Relaxed structures: Pbcn Mo2C(010) on Imm2 SrSi6N8(010)

3 cells of Mo2C(010) on 2 of SrSi6N8(010), with [100] along [001]; the film is strained by +1.8% and +0.7% in the plane and −1.4% along its normal. The learned potential PET-MAD placed the film on the substrate, for up to three pairs of terminations. DFT then relaxed up to 6 Å on each side of the interface, with the rest of the substrate held and the rest of the film rigid, and the same atoms of each slab alone.

The interface (24 C, 48 Mo, 64 N, 48 Si and 8 Sr atoms), relaxed in r2SCAN+rVV10:
192
Lattice="4.8067 0 0 0 15.7263 0 0 0 43.2" pbc="T T F"
N 0.566 0.003 6.946
N 2.942 1.517 6.863
N 2.941 6.347 6.861
N 0.566 7.866 6.946
N 2.942 9.38 6.863
N 2.941 14.21 6.861
Si 2.269 0.001 7.331
Si 2.269 7.864 7.331
Si 4.491 1.415 7.364
Si 4.492 6.452 7.36
Si 4.491 9.278 7.364
Si 4.492 14.315 7.36
Sr 2.422 3.936 8.498
Sr 2.422 11.799 8.498
N 0.28 2.337 8.594
N 0.281 5.532 8.592
N 0.28 10.2 8.594
N 0.281 13.395 8.592
Si 2.309 0 9.74
Si 2.309 7.863 9.74
Si 4.748 1.608 10.105
Si 4.749 6.256 10.104
Si 4.748 9.471 10.105
Si 4.749 14.119 10.104
N 0.639 0 10.276
N 0.639 7.864 10.276
N 3.047 1.431 10.418
N 3.048 6.43 10.417
N 3.047 9.294 10.418
N 3.048 14.294 10.417
N 0.65 2.502 11.399
N 0.65 5.361 11.398
N 0.65 10.366 11.399
N 0.65 13.225 11.398
N 3.057 3.931 11.52
N 3.057 11.794 11.52
Si 2.355 2.335 11.739
Si 2.356 5.527 11.739
Si 2.355 10.198 11.739
Si 2.356 13.391 11.739
Si 4.715 3.932 12.045
Si 4.715 11.795 12.045
Sr 0 0 13.222
N 2.671 1.637 13.222
N 2.671 6.226 13.222
Sr 0 7.863 13.222
N 2.671 9.501 13.222
N 2.671 14.089 13.222
Si 4.715 3.932 14.4
Si 4.715 11.795 14.4
Si 2.349 2.332 14.71
Si 2.349 5.532 14.71
Si 2.349 10.195 14.71
Si 2.349 13.395 14.71
N 3.054 3.932 14.924
N 3.054 11.795 14.924
N 0.646 2.5 15.051
N 0.646 5.363 15.051
N 0.646 10.363 15.051
N 0.646 13.226 15.051
N 3.05 1.431 16.028
N 3.05 6.432 16.028
N 3.05 9.294 16.028
N 3.05 14.295 16.028
N 0.65 0 16.155
N 0.65 7.863 16.155
Si 4.753 1.6 16.369
Si 4.753 6.263 16.369
Si 4.753 9.463 16.369
Si 4.753 14.126 16.369
Si 2.312 0 16.679
Si 2.312 7.863 16.679
N 0.268 2.294 17.857
Sr 2.403 3.932 17.857
N 0.268 5.569 17.857
N 0.268 10.157 17.857
Sr 2.403 11.795 17.857
N 0.268 13.432 17.857
Si 2.312 0 19.034
Si 2.312 7.863 19.034
Si 4.751 1.59 19.323
Si 4.766 6.27 19.339
Si 4.738 14.131 19.346
Si 4.755 9.464 19.353
N 3.049 1.442 19.642
N 0.656 7.867 19.565
N 0.647 15.725 19.552
N 3.059 6.427 19.661
N 3.047 9.301 19.705
N 3.041 14.311 19.747
N 0.654 2.502 20.613
N 0.683 5.376 20.653
N 0.642 10.358 20.693
N 0.611 13.223 20.666
N 3.082 3.918 20.779
N 3.019 11.816 20.811
Si 2.349 2.327 20.955
Si 2.393 5.524 20.985
Si 2.352 10.197 21.033
Si 2.298 13.417 21.06
Si 4.756 3.931 21.278
Si 4.682 11.798 21.309
N 2.617 1.546 22.407
N 2.816 6.223 22.45
Sr 4.754 0.105 22.508
N 2.771 9.501 22.523
Sr 0.079 7.797 22.553
N 2.486 14.14 22.576
Si 0.029 3.86 23.601
Si 4.624 11.713 23.634
Si 2.279 2.24 23.887
Si 2.459 5.502 23.926
N 3.148 3.822 24.032
Si 2.276 10.106 23.997
Si 2.134 13.561 24.106
N 0.741 5.321 24.191
N 0.604 10.327 24.228
N 0.574 2.338 24.278
N 2.949 11.883 24.259
N 0.545 13.007 24.559
C 2.535 14.747 25.66
C 2.628 9.604 25.824
Mo 1.65 0.872 26.022
Mo 3.668 2.7 25.983
Mo 1.462 11.39 26.02
Mo 1.343 5.985 26.081
Mo 3.36 7.705 26.088
Mo 3.788 13.085 26.053
C 2.502 4.343 26.287
C 0.152 1.723 27.324
Mo 3.815 15.686 27.333
C 0.063 7.008 27.387
Mo 1.335 8.696 27.405
Mo 3.727 10.487 27.482
C 0.205 12.203 27.477
Mo 1.407 13.975 27.466
Mo 1.319 3.461 27.642
Mo 3.676 5.252 27.652
Mo 1.391 0.82 28.829
Mo 3.702 2.588 28.881
Mo 3.688 7.924 28.897
C 0.158 9.603 28.945
Mo 1.396 11.301 28.907
Mo 3.748 13.117 28.915
C 0.149 14.844 28.922
Mo 1.324 6.11 28.97
C 0.102 4.347 29.068
Mo 3.751 0.005 30.407
C 2.535 1.717 30.434
Mo 1.326 8.708 30.442
Mo 3.755 10.483 30.438
Mo 1.353 13.96 30.414
Mo 1.318 3.436 30.491
Mo 3.748 5.285 30.492
C 2.547 7.005 30.462
C 2.553 12.221 30.452
Mo 1.324 0.828 31.922
Mo 3.768 2.642 31.925
C 2.546 4.356 31.923
Mo 1.324 6.07 31.922
Mo 3.768 7.884 31.925
C 2.546 9.599 31.923
Mo 1.324 11.312 31.922
Mo 3.768 13.126 31.925
C 2.546 14.841 31.923
Mo 3.731 0.014 33.447
C 0.142 1.733 33.411
Mo 1.359 3.454 33.444
Mo 3.731 5.256 33.447
C 0.142 6.975 33.411
Mo 1.359 8.696 33.444
Mo 3.731 10.498 33.447
C 0.142 12.217 33.411
Mo 1.359 13.938 33.444
Mo 1.372 0.821 34.862
Mo 3.725 2.639 34.87
Mo 1.372 6.063 34.862
Mo 3.725 7.881 34.87
Mo 1.372 11.305 34.862
Mo 3.725 13.123 34.87
C 0.142 4.354 34.959
C 0.142 9.596 34.959
C 0.142 14.838 34.959
Mo 1.576 3.464 36.227
Mo 3.509 5.24 36.226
Mo 1.576 8.706 36.227
Mo 3.509 10.482 36.226
Mo 1.576 13.948 36.227
Mo 3.509 15.724 36.226
C 2.543 1.731 36.426
C 2.543 6.973 36.426
C 2.543 12.215 36.426

The strained slab of Pbcn Mo2C(010) alone (24 C and 48 Mo atoms), relaxed in r2SCAN+rVV10:
72
Lattice="4.8067 0 0 0 15.7263 0 0 0 24" pbc="T T F"
C 2.543 4.373 6.71
C 2.543 9.615 6.71
C 2.543 14.857 6.71
Mo 1.622 0.877 6.892
Mo 3.465 2.626 6.891
Mo 1.622 6.119 6.892
Mo 3.465 7.868 6.891
Mo 1.622 11.361 6.892
Mo 3.465 13.11 6.891
C 0.14 1.752 8.158
C 0.14 6.994 8.158
C 0.14 12.236 8.158
Mo 3.715 0.045 8.313
Mo 1.374 3.457 8.314
Mo 3.715 5.287 8.313
Mo 1.374 8.7 8.314
Mo 3.715 10.53 8.313
Mo 1.374 13.942 8.314
Mo 1.363 0.85 9.719
Mo 3.725 2.653 9.719
Mo 1.363 6.092 9.719
Mo 3.725 7.896 9.719
Mo 1.363 11.335 9.719
Mo 3.725 13.138 9.719
C 0.141 4.373 9.762
C 0.141 9.615 9.762
C 0.141 14.857 9.762
Mo 3.753 0.025 11.247
Mo 1.334 3.478 11.247
Mo 3.753 5.267 11.247
Mo 1.334 8.72 11.247
Mo 3.753 10.509 11.247
Mo 1.334 13.963 11.247
C 2.545 1.752 11.26
C 2.545 6.994 11.26
C 2.544 12.236 11.26
Mo 1.321 0.845 12.729
Mo 3.765 2.659 12.731
C 2.543 4.373 12.729
Mo 1.321 6.087 12.729
Mo 3.765 7.901 12.731
C 2.543 9.616 12.729
Mo 1.321 11.329 12.729
Mo 3.765 13.143 12.731
C 2.543 14.858 12.729
C 0.139 1.75 14.217
C 0.139 6.992 14.217
C 0.139 12.234 14.217
Mo 3.728 0.031 14.254
Mo 1.356 3.471 14.251
Mo 3.728 5.273 14.254
Mo 1.356 8.713 14.251
Mo 3.728 10.515 14.254
Mo 1.356 13.955 14.251
Mo 1.369 0.838 15.669
Mo 3.722 2.656 15.677
Mo 1.369 6.08 15.669
Mo 3.722 7.898 15.677
Mo 1.369 11.322 15.669
Mo 3.722 13.14 15.677
C 0.139 4.371 15.765
C 0.139 9.613 15.765
C 0.139 14.855 15.765
Mo 3.506 0.015 17.033
Mo 1.573 3.481 17.034
Mo 3.506 5.257 17.033
Mo 1.573 8.723 17.034
Mo 3.506 10.499 17.033
Mo 1.573 13.965 17.034
C 2.541 1.748 17.233
C 2.541 6.99 17.233
C 2.541 12.232 17.233

The interface (24 C, 48 Mo, 64 N, 48 Si and 8 Sr atoms), relaxed in r2SCAN+rVV10:
192
Lattice="4.8067 0 0 0 15.7263 0 0 0 43.2" pbc="T T F"
N 0.566 0.003 6.94
N 2.942 1.517 6.856
N 2.941 6.347 6.854
N 0.566 7.866 6.94
N 2.942 9.38 6.856
N 2.941 14.21 6.854
Si 2.269 0.001 7.324
Si 2.269 7.864 7.324
Si 4.491 1.415 7.357
Si 4.492 6.452 7.354
Si 4.491 9.278 7.357
Si 4.492 14.315 7.354
Sr 2.422 3.936 8.492
Sr 2.422 11.799 8.492
N 0.28 2.337 8.588
N 0.281 5.532 8.585
N 0.28 10.2 8.588
N 0.281 13.395 8.585
Si 2.309 0 9.733
Si 2.309 7.863 9.733
Si 4.748 1.608 10.098
Si 4.749 6.256 10.097
Si 4.748 9.471 10.098
Si 4.749 14.119 10.097
N 0.639 0 10.269
N 0.639 7.864 10.269
N 3.047 1.431 10.411
N 3.048 6.43 10.411
N 3.047 9.294 10.411
N 3.048 14.294 10.411
N 0.65 2.502 11.392
N 0.65 5.361 11.391
N 0.65 10.366 11.392
N 0.65 13.225 11.391
N 3.057 3.931 11.514
N 3.057 11.794 11.514
Si 2.355 2.335 11.732
Si 2.356 5.527 11.732
Si 2.355 10.198 11.732
Si 2.356 13.391 11.732
Si 4.715 3.932 12.038
Si 4.715 11.795 12.038
Sr 0 0 13.216
N 2.671 1.637 13.216
N 2.671 6.226 13.216
Sr 0 7.863 13.216
N 2.671 9.501 13.216
N 2.671 14.089 13.216
Si 4.715 3.932 14.393
Si 4.715 11.795 14.393
Si 2.349 2.332 14.703
Si 2.349 5.532 14.703
Si 2.349 10.195 14.703
Si 2.349 13.395 14.703
N 3.054 3.932 14.917
N 3.054 11.795 14.917
N 0.646 2.5 15.045
N 0.646 5.363 15.045
N 0.646 10.363 15.045
N 0.646 13.226 15.045
N 3.05 1.431 16.021
N 3.05 6.432 16.021
N 3.05 9.294 16.021
N 3.05 14.295 16.021
N 0.65 0 16.148
N 0.65 7.863 16.148
Si 4.753 1.6 16.363
Si 4.753 6.263 16.363
Si 4.753 9.463 16.363
Si 4.753 14.126 16.363
Si 2.312 0 16.672
Si 2.312 7.863 16.672
N 0.268 2.294 17.85
Sr 2.403 3.932 17.85
N 0.268 5.569 17.85
N 0.268 10.157 17.85
Sr 2.403 11.795 17.85
N 0.268 13.432 17.85
Si 2.312 0 19.027
Si 2.312 7.863 19.027
Si 4.766 1.59 19.334
Si 4.752 6.277 19.316
Si 4.739 9.464 19.338
Si 4.756 14.123 19.351
N 0.646 7.869 19.542
N 0.656 15.72 19.554
N 3.06 1.436 19.659
N 3.054 6.433 19.657
N 3.043 9.279 19.723
N 3.048 14.29 19.7
N 0.681 2.499 20.638
N 0.656 5.374 20.608
N 0.619 10.359 20.655
N 0.646 13.221 20.681
N 3.07 3.947 20.766
N 3.017 11.771 20.799
Si 2.387 2.333 20.988
Si 2.349 5.541 20.969
Si 2.305 10.169 21.042
Si 2.353 13.394 21.033
Si 4.747 3.941 21.244
Si 4.683 11.784 21.296
N 2.593 6.31 22.435
Sr 4.751 7.778 22.449
N 2.8 1.651 22.462
N 2.486 9.415 22.543
N 2.765 14.062 22.535
Sr 0.068 0.085 22.613
Si 0.005 3.982 23.548
Si 4.629 11.828 23.619
Si 2.386 2.378 23.929
Si 2.284 5.631 23.933
N 3.128 4.05 24.008
Si 2.278 13.376 23.982
N 0.673 2.515 24.107
Si 2.18 10.012 24.079
N 2.96 11.649 24.193
N 0.589 13.23 24.205
N 0.554 5.49 24.323
N 0.58 10.553 24.551
C 2.554 8.717 25.581
C 2.67 13.873 25.799
Mo 3.88 4.966 25.973
Mo 1.448 6.961 25.968
Mo 1.288 1.809 26.076
Mo 3.969 10.229 26.1
Mo 1.352 12.213 26.071
C 2.584 3.353 26.154
Mo 3.904 15.47 26.193
Mo 3.885 7.812 27.213
C 2.681 6.028 27.281
Mo 1.333 14.75 27.316
C 2.575 0.746 27.354
Mo 1.426 9.479 27.38
C 2.665 11.209 27.387
Mo 3.852 12.979 27.38
Mo 3.81 2.476 27.479
Mo 1.371 4.306 27.466
Mo 1.447 6.874 28.849
C 0.196 8.588 28.845
Mo 3.783 5.128 28.92
Mo 3.801 10.33 28.923
Mo 1.469 12.117 28.902
C 0.227 13.859 28.884
Mo 3.767 15.608 28.929
Mo 1.472 1.657 28.959
C 0.198 3.391 28.957
Mo 3.81 7.73 30.348
Mo 1.45 9.493 30.343
C 0.222 0.736 30.378
Mo 3.802 2.475 30.394
Mo 1.447 4.294 30.378
C 0.224 6.019 30.36
C 0.229 11.225 30.368
Mo 3.812 12.95 30.377
Mo 1.425 14.733 30.369
Mo 1.396 1.657 31.902
C 2.623 3.376 31.889
Mo 3.853 5.093 31.902
Mo 1.396 6.899 31.902
C 2.623 8.618 31.889
Mo 3.853 10.335 31.902
Mo 1.396 12.141 31.902
C 2.623 13.86 31.889
Mo 3.853 15.578 31.902
C 2.623 0.752 33.33
Mo 3.857 2.489 33.341
Mo 1.388 4.258 33.339
C 2.623 5.995 33.33
Mo 3.857 7.731 33.341
Mo 1.388 9.5 33.339
C 2.623 11.237 33.33
Mo 3.857 12.973 33.341
Mo 1.388 14.742 33.339
Mo 1.511 1.656 34.9
C 0.218 3.372 34.92
Mo 3.733 5.09 34.901
Mo 1.511 6.898 34.9
C 0.218 8.614 34.92
Mo 3.733 10.333 34.901
Mo 1.511 12.14 34.9
C 0.218 13.856 34.92
Mo 3.733 15.575 34.901
Mo 3.759 2.297 36.087
Mo 1.484 4.444 36.088
Mo 3.759 7.54 36.087
Mo 1.484 9.686 36.088
Mo 3.759 12.782 36.087
Mo 1.484 14.928 36.088
C 0.224 0.753 36.406
C 0.224 5.995 36.406
C 0.224 11.237 36.406

The strained slab of Pbcn Mo2C(010) alone (24 C and 48 Mo atoms), relaxed in r2SCAN+rVV10:
72
Lattice="4.8067 0 0 0 15.7263 0 0 0 24" pbc="T T F"
C 2.61 3.351 6.733
C 2.61 8.593 6.733
C 2.61 13.835 6.733
Mo 1.331 1.8 7.032
Mo 3.889 4.902 7.032
Mo 1.331 7.042 7.032
Mo 3.889 10.143 7.032
Mo 1.331 12.284 7.032
Mo 3.889 15.386 7.032
C 2.61 0.73 8.19
Mo 3.904 2.445 8.197
Mo 1.317 4.256 8.197
C 2.61 5.972 8.19
Mo 3.903 7.687 8.197
Mo 1.317 9.498 8.197
C 2.61 11.214 8.19
Mo 3.904 12.929 8.197
Mo 1.317 14.741 8.197
Mo 1.472 1.595 9.794
C 0.207 3.351 9.755
Mo 3.748 5.108 9.795
Mo 1.472 6.837 9.794
C 0.207 8.593 9.755
Mo 3.748 10.35 9.795
Mo 1.472 12.079 9.794
C 0.207 13.835 9.755
Mo 3.748 15.592 9.795
C 0.207 0.73 11.234
Mo 3.794 2.464 11.234
Mo 1.426 4.238 11.233
C 0.207 5.973 11.234
Mo 3.794 7.706 11.234
Mo 1.426 9.481 11.233
C 0.207 11.215 11.234
Mo 3.794 12.948 11.234
Mo 1.426 14.723 11.233
Mo 1.382 1.633 12.769
C 2.61 3.351 12.756
Mo 3.84 5.069 12.769
Mo 1.382 6.875 12.769
C 2.61 8.594 12.756
Mo 3.84 10.311 12.769
Mo 1.382 12.117 12.769
C 2.61 13.836 12.756
Mo 3.84 15.553 12.769
C 2.609 0.728 14.198
Mo 3.844 2.465 14.208
Mo 1.375 4.234 14.207
C 2.609 5.97 14.198
Mo 3.844 7.707 14.208
Mo 1.375 9.476 14.207
C 2.609 11.213 14.198
Mo 3.844 12.949 14.208
Mo 1.375 14.718 14.207
Mo 1.498 1.632 15.768
C 0.205 3.348 15.787
Mo 3.72 5.066 15.768
Mo 1.498 6.874 15.768
C 0.205 8.59 15.787
Mo 3.72 10.308 15.768
Mo 1.498 12.116 15.768
C 0.205 13.832 15.787
Mo 3.72 15.55 15.768
Mo 3.745 2.273 16.954
Mo 1.47 4.42 16.955
Mo 3.745 7.515 16.954
Mo 1.47 9.662 16.955
Mo 3.745 12.757 16.954
Mo 1.47 14.904 16.955
C 0.21 0.729 17.273
C 0.21 5.971 17.273
C 0.21 11.213 17.273
